Relaxed crystal structures

LaSb (P4/mmm), relaxed in r2SCAN+rVV10:
{"group": "P4/mmm", "cell": {"a": 4.174, "c": 3.442}, "sites": [["La", "1a", 0, 0, 0], ["Sb", "1d", 0.5, 0.5, 0.5]]}

Na3La2Sb3 (R-3m), relaxed in r2SCAN+rVV10:
{"group": "R-3m", "cell": {"a": 4.892, "c": 34.237}, "sites": [["Sb", "3a", 0, 0, 0], ["Sb", "6c", 0, 0, 0.2284], ["La", "6c", 0, 0, 0.3854], ["Na", "6c", 0, 0, 0.1313], ["Na", "3b", 0, 0, 0.5]]}

NaLaSb2 (P-62m), relaxed in r2SCAN+rVV10:
{"group": "P-62m", "cell": {"a": 8.557, "c": 6.42}, "sites": [["La", "3f", 0.3225, 0, 0], ["Na", "3g", 0.6538, 0, 0.5], ["Sb", "2e", 0, 0, 0.2746], ["Sb", "4h", "1/3", "2/3", 0.228]]}
